Relaxed structures from a DFT study of a free-standing (111) film of 5 cation layers cut from polar orthorhombic (Pca21) HfO2; polar axis c, bare

They can include metastable forms, forms that only their symmetry keeps from distorting, and reference structures, such as a clean host or a free molecule. Many lattices were held, and may come from another functional. Learned potentials proposed many of the starting structures, and made any amorphous part.

A film (20 Hf and 40 O atoms), relaxed in r2SCAN+rVV10:
60
Lattice="7.1084 0 0 3.5377 6.319 0 0 0 27.9" pbc="T T F"
O 4.556 6.317 6.997
O 8.643 5.691 7.095
O 3.535 2.435 7.193
O 6.88 2.514 7.631
Hf 1.781 1.594 7.949
Hf 3.431 4.919 7.891
Hf 5.111 1.346 7.994
Hf 7.2 4.543 8.205
O 3.334 0.247 8.67
O 8.976 3.658 8.752
O 5.162 4.348 8.779
O 6.431 0.077 9.154
O 4.656 1.995 9.883
O 1.542 1.418 9.97
O 7.192 4.545 10.269
Hf 3.454 0.447 10.812
Hf 5.328 3.665 10.89
O 3.365 4.432 10.923
Hf 8.785 3.311 10.999
Hf 7.124 0.238 11.111
O 6.897 2.268 11.581
O 5.412 5.707 11.644
O 5.147 0.072 11.774
O 2.892 2 12.052
O 5.099 3.433 12.927
O 8.196 3.998 12.852
O 7.183 0.22 13.243
Hf 6.98 2.452 13.769
O 3.358 0.097 13.888
Hf 8.878 5.66 13.87
Hf 3.558 2.222 14.036
Hf 5.201 5.315 13.961
O 3.318 4.246 14.529
O 5.394 1.388 14.585
O 1.583 2.048 14.699
O 6.427 4.003 15.025
O 4.608 5.962 15.816
O 8.66 5.421 15.904
O 3.614 2.237 16.179
Hf 3.401 4.42 16.703
Hf 1.77 1.318 16.785
O 6.888 2.093 16.813
Hf 5.179 1.009 16.945
Hf 7.104 4.241 17.023
O 6.843 6.259 17.463
O 8.934 3.365 17.562
O 5.118 4.023 17.682
O 9.962 5.979 17.98
O 1.473 1.086 18.781
O 4.611 1.659 18.779
O 7.15 4.255 19.154
Hf 5.29 3.421 19.692
Hf 3.386 0.158 19.807
Hf 8.694 2.844 19.795
O 3.277 4.054 19.794
Hf 10.478 6.219 19.929
O 6.798 2.067 20.441
O 5.234 5.39 20.484
O 8.654 5.998 20.659
O 2.757 1.681 20.903

A film (20 Hf and 40 O atoms), relaxed in r2SCAN+rVV10:
60
Lattice="7.1084 0 0 3.5377 6.319 0 0 0 28" pbc="T T F"
O 8.729 5.192 6.988
O 4.669 6.232 7.187
O 3.495 2.557 7.288
O 7.029 2.511 7.673
Hf 3.347 4.922 7.942
Hf 1.815 1.574 8.03
Hf 5.123 1.851 8.292
Hf 7.303 4.542 8.262
O 3.517 0.312 8.689
O 5.222 4.017 8.737
O 9.002 3.646 9
O 6.316 0.169 9.176
O 1.555 1.35 10.044
O 4.547 2.09 10.167
O 7.165 4.621 10.367
Hf 3.447 0.438 10.882
O 3.374 4.496 11.001
Hf 8.79 3.308 11.106
Hf 5.353 3.756 11.055
Hf 7.08 0.263 11.175
O 6.897 2.312 11.639
O 5.394 5.753 11.773
O 5.13 0.117 11.886
O 2.829 2.009 12.18
O 8.169 4.042 12.949
O 5.091 3.458 13.042
O 7.166 0.265 13.328
Hf 6.973 2.481 13.868
O 3.342 0.129 14.023
Hf 8.865 5.697 13.972
Hf 3.538 2.246 14.141
Hf 5.181 5.359 14.078
O 3.303 4.281 14.624
O 5.384 1.422 14.692
O 1.562 2.088 14.817
O 6.406 4.03 15.131
O 4.58 6.002 15.922
O 8.647 5.45 16.009
O 3.599 2.273 16.285
Hf 3.38 4.452 16.807
Hf 1.755 1.352 16.897
O 6.869 2.126 16.931
Hf 5.162 1.04 17.051
Hf 7.086 4.272 17.127
O 6.824 6.292 17.562
O 8.917 3.396 17.67
O 5.098 4.062 17.789
O 9.941 6.009 18.09
O 1.457 1.115 18.891
O 4.589 1.691 18.884
O 7.133 4.291 19.26
Hf 5.272 3.455 19.797
Hf 3.369 0.191 19.916
Hf 8.675 2.877 19.903
O 3.259 4.086 19.904
Hf 10.46 6.249 20.038
O 6.779 2.101 20.543
O 5.217 5.421 20.596
O 8.636 6.034 20.771
O 2.737 1.713 21.012

A film (20 Hf and 40 O atoms), relaxed in r2SCAN+rVV10:
60
Lattice="7.1084 0 0 3.5377 6.319 0 0 0 28.1" pbc="T T F"
O 4.514 6.084 7.023
O 3.817 2.746 7.258
O 8.626 5.648 7.368
O 6.753 2.528 7.73
Hf 3.435 4.648 7.95
Hf 4.973 1.367 8.113
Hf 1.233 1.28 8.281
Hf 7.162 4.537 8.362
O 3.21 0.306 8.766
O 8.894 3.495 8.87
O 5.144 4.422 9.042
O 6.716 0.257 9.171
O 4.65 1.979 10.023
O 1.54 1.395 10.293
O 7.212 4.597 10.421
Hf 3.419 0.47 10.961
O 3.32 4.472 11.017
Hf 5.31 3.683 11.055
Hf 8.767 3.321 11.165
Hf 7.104 0.239 11.29
O 6.852 2.307 11.738
O 5.4 5.697 11.839
O 5.132 0.092 11.915
O 2.934 2.05 12.219
O 8.187 4.022 13.016
O 5.073 3.47 13.108
O 7.165 0.251 13.406
Hf 6.958 2.488 13.934
Hf 8.853 5.691 14.04
O 3.343 0.13 14.057
Hf 5.185 5.345 14.132
Hf 3.544 2.259 14.208
O 3.297 4.283 14.705
O 5.379 1.419 14.753
O 1.563 2.077 14.864
O 6.418 4.037 15.194
O 4.591 5.996 15.99
O 8.641 5.457 16.075
O 3.596 2.272 16.354
Hf 3.382 4.457 16.876
Hf 1.751 1.352 16.956
O 6.869 2.128 16.987
Hf 5.159 1.044 17.12
Hf 7.085 4.276 17.196
O 6.824 6.294 17.636
O 8.914 3.4 17.733
O 5.099 4.057 17.856
O 9.941 6.013 18.155
O 1.454 1.119 18.953
O 4.593 1.693 18.954
O 7.132 4.291 19.328
Hf 5.272 3.457 19.866
Hf 3.368 0.193 19.981
Hf 8.675 2.878 19.968
O 3.258 4.088 19.969
Hf 10.459 6.253 20.104
O 6.78 2.103 20.614
O 5.215 5.424 20.661
O 8.635 6.034 20.835
O 2.737 1.715 21.077
